Relaxed structures: C2/m As2Te3(001) on R-3m Bi2Te2S(0001)

4 cells of As2Te3(001) on 7 of Bi2Te2S(0001), with [110] along [10-10]; the film is strained by −1.9% and −4.9% in the plane and +3.7% along its normal. The learned potential PET-MAD placed the film on the substrate, for up to three pairs of terminations. DFT then relaxed up to 6 Å on each side of the interface, with the rest of the substrate held and the rest of the film rigid, and the same atoms of each slab alone.

The strained slab of C2/m As2Te3(001) alone (48 As and 72 Te atoms), relaxed in r2SCAN+rVV10:
120
Lattice="0 7.3771 0 -14.9072 -3.6886 0 0 0 43.2" pbc="T T F"
As -13.126 -0.39 6.918
As -9.399 0.532 6.918
As -5.671 1.455 6.918
As -1.945 2.377 6.918
Te -12.52 -2.782 7.754
Te -8.794 -1.859 7.754
Te -5.067 -0.937 7.755
Te -1.34 -0.015 7.754
Te -11.525 1.089 8.441
Te -7.798 2.011 8.441
Te -4.07 2.934 8.441
Te -0.344 3.856 8.441
As -14.583 -2.437 9.756
As -10.856 -1.515 9.757
As -7.13 -0.593 9.757
As -3.402 0.33 9.757
Te -13.968 2.583 10.962
Te -10.242 3.505 10.962
Te -6.515 4.427 10.962
Te -2.788 5.349 10.962
Te -12.983 -0.929 11.517
Te -9.257 -0.007 11.518
Te -5.529 0.915 11.517
Te -1.802 1.838 11.518
As -12.364 4.063 12.706
As -8.638 4.985 12.706
As -4.911 5.907 12.706
As -1.184 6.829 12.706
Te -11.7 1.535 14.195
Te -7.973 2.457 14.195
Te -4.246 3.379 14.195
Te -0.52 4.302 14.195
Te -14.441 -2.889 14.713
Te -10.714 -1.967 14.713
Te -6.987 -1.045 14.713
Te -3.26 -0.123 14.713
As -13.835 2.14 15.749
As -10.109 3.062 15.749
As -6.382 3.984 15.749
As -2.655 4.906 15.749
As -12.942 -1.136 17.089
As -9.215 -0.214 17.089
As -5.488 0.709 17.089
As -1.761 1.631 17.089
Te -12.333 3.893 18.122
Te -8.606 4.815 18.122
Te -4.88 5.737 18.122
Te -1.153 6.659 18.122
Te -11.346 0.386 18.648
Te -7.619 1.308 18.648
Te -3.892 2.23 18.648
Te -0.165 3.152 18.648
As -14.408 -3.066 20.133
As -10.681 -2.144 20.133
As -6.955 -1.222 20.133
As -3.228 -0.3 20.133
Te -13.777 1.89 21.268
Te -10.05 2.812 21.268
Te -6.323 3.734 21.268
Te -2.596 4.656 21.268
Te -12.787 -1.656 21.932
Te -9.06 -0.734 21.932
Te -5.334 0.188 21.932
Te -1.607 1.11 21.932
As -12.159 3.298 23.068
As -8.432 4.221 23.068
As -4.705 5.143 23.068
As -0.978 6.065 23.068
Te -11.494 0.771 24.556
Te -7.767 1.693 24.556
Te -4.04 2.615 24.556
Te -0.314 3.537 24.556
Te -14.235 3.723 25.075
Te -10.508 4.645 25.075
Te -6.781 5.568 25.075
Te -3.054 6.49 25.075
As -13.63 1.375 26.111
As -9.903 2.297 26.111
As -6.176 3.219 26.111
As -2.449 4.142 26.111
As -12.736 -1.9 27.451
As -9.009 -0.978 27.451
As -5.282 -0.056 27.451
As -1.556 0.867 27.451
Te -12.127 3.128 28.484
Te -8.4 4.051 28.484
Te -4.674 4.973 28.484
Te -0.947 5.895 28.484
Te -14.867 -1.3 29.01
Te -11.14 -0.378 29.01
Te -7.413 0.544 29.01
Te -3.686 1.466 29.01
As -14.202 3.547 30.495
As -10.475 4.469 30.495
As -6.749 5.391 30.495
As -3.022 6.313 30.495
Te -13.573 1.136 31.642
Te -9.847 2.058 31.642
Te -6.12 2.981 31.642
Te -2.393 3.903 31.642
Te -12.581 -2.393 32.303
Te -8.854 -1.47 32.303
Te -5.128 -0.548 32.303
Te -1.401 0.374 32.303
As -11.96 2.589 33.454
As -8.233 3.511 33.454
As -4.506 4.434 33.454
As -0.779 5.356 33.454
Te -11.273 -0.038 34.858
Te -7.546 0.884 34.858
Te -3.819 1.806 34.858
Te -0.092 2.728 34.858
Te -14.004 2.923 35.473
Te -10.278 3.845 35.473
Te -6.551 4.767 35.473
Te -2.824 5.689 35.473
As -13.4 0.552 36.356
As -9.673 1.474 36.356
As -5.946 2.396 36.356
As -2.22 3.318 36.356
